Tetragonal Y2GeMoO8 from first principles

The starting structure is a guess, made by putting other elements into another crystal's structure, and relaxing or resizing it with learned potentials.

Our DFT code relaxed the cell in HSE06, with our DFT code's soft PAW datasets, plane waves to 420 eV, Gaussian smearing of 0.02 eV. A copy was also relaxed with r2SCAN+D3(BJ) (our DFT code) and PBEsol (our DFT code).

Computing times, on virtual CPUs of a shared AMD EPYC server
Method | k-points | One run
HSE06 (our DFT code) | 7×7×7 | 72 s on 6 CPUs
HSE06 (VASP) | 3×3×3 | not given
PBEsol (our DFT code) | 7×7×7 | 61 s on 1 CPU
r2SCAN (our DFT code) | 7×7×7 | 90 s on 1 CPU
r2SCAN+D3(BJ) (our DFT code) | 7×7×7 | 49 s on 1 CPU
r2SCAN50 (our DFT code) | 3×3×3 | 95 s on 1 CPU
One run is the wall time to compute the 12-atom cell from scratch, at fixed geometry with those k-points, plus any analysis of its bands, orbitals and charges, which differs between methods. Semilocal runs correct the energies, forces and stresses of HSE06 (VASP) and r2SCAN50 (our DFT code) for a coarse k-mesh, and a single run's time leaves them out.

Method | Formation energy (eV/atom) | Mean static permittivity | Mean electronic permittivity
HSE06 | −2.739 | n/a | n/a
r2SCAN+D3(BJ) | −2.947 | 15.7 | 4.37
PBEsol | −2.742 | 17.3 | 4.83

At 0 K, PBEsol finds it unstable against strain, though BEEF-vdW in the program VASP finds no imaginary vibration at the zone centre.

{"space_group": "I-4 (No. 82)", "abc_angstrom": [5.084, 5.084, 11.036], "angles": [90, 90, 90], "sites": [["O", "8g", 0.2436, 0.1544, 0.1686], ["O", "8g", 0.1658, 0.2438, 0.4137], ["Ge", "2b", 0, 0, 0.5], ["Y", "2a", 0, 0, 0], ["Y", "2c", 0, 0.5, 0.25], ["Mo", "2d", 0.5, 0, 0.25]]}

Y has 8 O at 2.33 to 2.38 Å; Ge has 4 O at 1.78 Å; Mo has 4 O at 1.77 Å.